Relaxed structures from a DFT study of Ga on N's site in GaN (P63mc)

They can include metastable forms, forms that only their symmetry keeps from distorting, and reference structures, such as a clean host or a free molecule. Many lattices were held, and may come from another functional. Learned potentials proposed many of the starting structures, and made any amorphous part.

A supercell with the defect (79 Ga and 77 N atoms, charge +4), relaxed in r2SCAN:
156
Lattice="11.1438 -2.7574 5.1846 -1.592 -8.2721 10.3692 6.3679 -5.5148 -10.3692" pbc="T T T"
N 7.961 -6.438 -8.413
Ga 6.368 -7.332 -7.785
N 6.347 -7.363 -5.833
N 9.545 -7.353 -5.821
N 12.732 -7.361 -5.786
N 4.777 -4.596 -5.824
Ga 6.422 -9.15 -5.174
Ga 9.555 -9.181 -5.181
Ga 11.138 -6.451 -5.168
Ga 4.777 -6.416 -5.174
Ga 7.953 -6.447 -5.185
N 6.353 -9.206 -3.242
N 9.537 -9.189 -3.23
N 12.732 -9.197 -3.222
N 15.918 -9.186 -3.231
N 4.775 -6.435 -3.229
N 7.947 -6.448 -3.233
N 11.14 -6.445 -3.222
N 3.186 -3.679 -3.235
N 6.371 -3.672 -3.234
Ga 7.96 -10.11 -2.577
Ga 11.129 -10.084 -2.596
Ga 14.329 -10.085 -2.596
Ga 6.358 -7.356 -2.588
Ga 9.543 -7.355 -2.591
Ga 12.74 -7.354 -2.596
Ga 15.917 -7.346 -2.589
Ga 4.771 -4.596 -2.594
Ga 7.932 -4.62 -2.614
Ga 4.778 -10.072 -2.523
N 7.945 -4.58 -0.657
N 11.154 -4.577 -0.652
N 6.38 -12.867 -0.594
N 4.779 -10.102 -0.602
N 7.961 -10.107 -0.628
N 11.15 -10.104 -0.642
N 14.328 -10.098 -0.642
N 3.184 -7.353 -0.628
N 6.362 -7.361 -0.638
N 9.553 -7.346 -0.634
N 12.744 -7.349 -0.645
N 4.771 -4.603 -0.643
N 3.144 -1.853 -0.649
Ga 4.772 -11.947 0.014
Ga 7.961 -11.932 0.03
Ga 11.092 -11.901 0.003
Ga 3.183 -9.182 0.026
Ga 6.375 -9.192 0.03
Ga 9.545 -9.183 0.011
Ga 12.737 -9.171 0.004
Ga 7.945 -6.464 -0.001
Ga 11.162 -6.462 -0.001
Ga 4.771 -6.437 0.004
Ga 14.336 -6.438 0.001
Ga 3.179 -3.689 -0.001
Ga 6.335 -3.704 0.019
Ga 1.574 -0.926 0.017
Ga 14.328 -11.845 0.087
Ga 9.548 -3.925 0.077
N 9.55 -14.717 1.95
N 11.164 -11.958 1.934
N 12.739 -9.188 1.949
N 7.962 -6.419 1.947
N 11.149 -6.42 1.945
N 9.55 -3.66 1.946
N 4.771 -11.948 1.955
N 7.969 -11.948 1.983
N 14.33 -11.942 1.991
N 3.179 -9.19 1.966
N 6.376 -9.191 1.987
N 9.553 -9.191 1.973
N 1.589 -6.432 1.954
N 4.775 -6.431 1.952
N 3.185 -3.675 1.95
N 6.364 -3.673 1.958
Ga 6.354 -12.875 2.574
Ga 9.565 -12.882 2.581
Ga 4.764 -10.115 2.584
Ga 7.965 -10.112 2.607
Ga 11.157 -10.107 2.58
Ga 14.328 -10.08 2.619
Ga 3.188 -7.355 2.583
Ga 6.365 -7.339 2.578
Ga 9.558 -7.336 2.573
Ga 12.741 -7.35 2.59
Ga 1.609 -4.597 2.584
Ga 4.764 -4.599 2.592
Ga 7.936 -4.594 2.609
Ga 11.164 -4.595 2.608
Ga 3.173 -1.844 2.599
Ga 12.739 -12.831 2.656
Ga 6.315 -1.873 2.668
N 14.327 -15.619 4.541
N 6.341 -12.894 4.524
N 9.583 -12.894 4.526
N 1.593 -10.116 4.547
N 4.763 -10.12 4.542
N 11.162 -10.123 4.536
N 3.215 -7.365 4.537
N 12.736 -7.358 4.539
N 6.375 -7.328 4.54
N 9.562 -7.329 4.534
N 1.582 -4.604 4.543
N 4.77 -4.585 4.544
N 7.959 -4.582 4.546
N 11.131 -4.582 4.542
N 12.739 -12.864 4.575
N 7.963 -10.124 4.632
Ga 7.961 -12.052 5.081
Ga 6.316 -9.159 5.091
Ga 9.608 -9.159 5.091
Ga 12.736 -14.707 5.201
Ga 4.771 -11.956 5.178
Ga 11.146 -11.954 5.195
Ga 3.178 -9.198 5.182
Ga 12.746 -9.188 5.185
Ga 1.688 -6.431 5.195
Ga 4.776 -6.413 5.162
Ga 7.971 -6.415 5.155
Ga 11.167 -6.417 5.159
Ga 6.363 -3.684 5.203
Ga 9.547 -3.666 5.191
N 12.734 -14.705 7.143
N 7.957 -12.045 7.076
N 11.136 -11.944 7.146
Ga 7.96 -10.2 7.136
N 3.183 -9.189 7.138
N 6.356 -9.168 7.125
N 9.565 -9.17 7.124
N 1.588 -6.434 7.143
N 4.745 -6.412 7.128
N 7.963 -6.42 7.125
N 11.174 -6.414 7.122
Ga 6.329 -7.281 7.668
Ga 9.595 -7.285 7.668
Ga 9.57 -12.891 7.762
Ga 12.738 -12.872 7.78
Ga 1.593 -10.125 7.772
Ga 4.754 -10.121 7.76
Ga 11.166 -10.118 7.766
Ga 3.175 -7.359 7.779
Ga 0.051 -7.385 7.857
Ga 7.959 -8.857 9.269
N 4.694 -10.138 9.717
N 11.222 -10.136 9.723
N 3.19 -7.36 9.736
N 6.45 -7.419 9.694
N 9.467 -7.425 9.695
Ga 11.172 -11.973 10.391
Ga 3.08 -9.197 10.377
Ga 5.942 -9.102 10.6
Ga 9.973 -9.102 10.607
N 11.146 -11.942 12.33
N 6.339 -9.184 12.407
N 9.578 -9.184 12.414
Ga 7.957 -10.112 12.981
